Relaxed structures: Ca2Ag7Al3

One point defect at a time was put into Ca2Ag7Al3: Ag-on-Al antisite (next to 7 Ag and 1 Al); Ca-on-Ag antisite (site 2 of 5). The perfect cell has 24 atoms. Its lattice was held, and the atoms relaxed.

Ca2Ag7Al3 (P2/m), relaxed in r2SCAN (VASP):
{"group": "P2/m", "cell": {"a": 5.658, "b": 4.518, "c": 9.321, "beta": 90.71}, "sites": [["Ag", "1b", 0, 0.5, 0], ["Ag", "1e", 0.5, 0.5, 0], ["Ag", "1f", 0, 0.5, 0.5], ["Ag", "2m", 0.253, 0, 0.0969], ["Ag", "2m", 0.2797, 0, 0.4102], ["Al", "1h", 0.5, 0.5, 0.5], ["Al", "2n", 0.2486, 0.5, 0.25], ["Ca", "2m", 0.2373, 0, 0.7505]]}

Ca2Ag7Al3 (P2/m), relaxed in PBEsol (VASP):
{"group": "P2/m", "cell": {"a": 5.605, "b": 4.485, "c": 9.23, "beta": 90.66}, "sites": [["Ag", "1b", 0, 0.5, 0], ["Ag", "1e", 0.5, 0.5, 0], ["Ag", "1f", 0, 0.5, 0.5], ["Ag", "2m", 0.2534, 0, 0.0957], ["Ag", "2m", 0.2758, 0, 0.4111], ["Al", "1h", 0.5, 0.5, 0.5], ["Al", "2n", 0.2467, 0.5, 0.2486], ["Ca", "2m", 0.2385, 0, 0.752]]}

A neutral Ag-on-Al antisite (next to 7 Ag and 1 Al) in Ca2Ag7Al3 (P2/m), 24-atom cell, relaxed in r2SCAN (VASP):
24
Lattice="-5.6584 4.5183 -0.0031 5.6584 4.5183 0.0031 0.1202 -4.5183 -9.3198" pbc="T T T"
Ag -2.678 -2.259 -9.293
Ag 0.101 2.259 -9.318
Ag -4.115 -0.024 -8.471
Ag 1.543 0.024 -8.468
Ca -1.254 -0.023 -6.996
Ag -4.062 2.259 -6.952
Al 1.508 2.259 -6.997
Ca -1.254 4.541 -6.996
Ag 1.619 0.057 -5.43
Ag 1.619 4.461 -5.43
Ag -0.007 2.259 -4.704
Al 2.923 2.259 -4.671
Al -2.819 2.259 -4.635
Ag 0.104 6.777 -4.545
Ag -1.518 0.001 -3.832
Ag -1.518 4.518 -3.832
Ca 1.378 0.005 -2.318
Al -1.414 2.259 -2.338
Al 4.27 2.259 -2.322
Ca 1.378 4.514 -2.318
Ag -1.424 4.514 -0.904
Ag 4.235 4.522 -0.901
Ag 0.029 2.259 -0.069
Ag 2.799 2.259 -0.096

A neutral Ag-on-Al antisite (next to 7 Ag and 1 Al) in Ca2Ag7Al3 (P2/m), 24-atom cell, relaxed in PBEsol (VASP):
24
Lattice="-5.6051 4.4851 -0.0052 5.6051 4.4851 0.0052 0.1156 -4.4851 -9.2289" pbc="T T T"
Ag -2.663 -2.243 -9.213
Ag 0.099 2.243 -9.227
Ag -4.076 -0.021 -8.396
Ag 1.529 0.021 -8.391
Ca -1.245 -0.033 -6.941
Ag -4.036 2.243 -6.888
Al 1.477 2.243 -6.939
Ca -1.245 4.518 -6.941
Ag 1.588 0.055 -5.375
Ag 1.588 4.43 -5.375
Ag -0.007 2.243 -4.655
Al -2.793 2.243 -4.604
Al 2.883 2.243 -4.619
Ag 0.096 6.728 -4.507
Ag -1.493 0.001 -3.801
Ag -1.493 4.484 -3.801
Ca 1.367 0.006 -2.284
Al -1.389 2.243 -2.306
Ca 1.367 4.479 -2.284
Al -1.365 6.728 -2.293
Ag -1.41 4.481 -0.886
Ag 4.195 4.489 -0.88
Ag 0.029 2.243 -0.064
Ag 2.778 2.243 -0.082

A neutral Ca-on-Ag antisite (site 2 of 5) in Ca2Ag7Al3 (P2/m), 24-atom cell, relaxed in r2SCAN (VASP):
{"group": "C2/m", "cell": {"a": 11.317, "b": 9.037, "c": 10.844, "beta": 120.74}, "sites": [["Ag", "2a", 0, 0, 0], ["Ag", "2c", 0, 0, 0.5], ["Ag", "2d", 0, 0.5, 0.5], ["Ag", "4i", 0.2442, 0, 0.9954], ["Ag", "8j", 0.1821, 0.2466, 0.1008], ["Ag", "8j", 0.1851, 0.2515, 0.589], ["Al", "4i", 0.2262, 0, 0.7397], ["Al", "4i", 0.2437, 0.5, 0.4925], ["Al", "4i", 0.2455, 0.5, 0.7476], ["Ca", "2b", 0, 0.5, 0], ["Ca", "8j", 0.0018, 0.2364, 0.7438]]}

A neutral Ca-on-Ag antisite (site 2 of 5) in Ca2Ag7Al3 (P2/m), 24-atom cell, relaxed in PBEsol (VASP):
{"group": "C2/m", "cell": {"a": 11.21, "b": 8.97, "c": 10.743, "beta": 120.78}, "sites": [["Ag", "2a", 0, 0, 0], ["Ag", "2c", 0, 0, 0.5], ["Ag", "2d", 0, 0.5, 0.5], ["Ag", "4i", 0.2437, 0, 0.995], ["Ag", "8j", 0.1813, 0.2468, 0.0998], ["Ag", "8j", 0.1832, 0.2514, 0.5882], ["Al", "4i", 0.2256, 0, 0.7413], ["Al", "4i", 0.2427, 0.5, 0.4914], ["Al", "4i", 0.2448, 0.5, 0.7487], ["Ca", "2b", 0, 0.5, 0], ["Ca", "8j", 0.002, 0.2368, 0.7452]]}
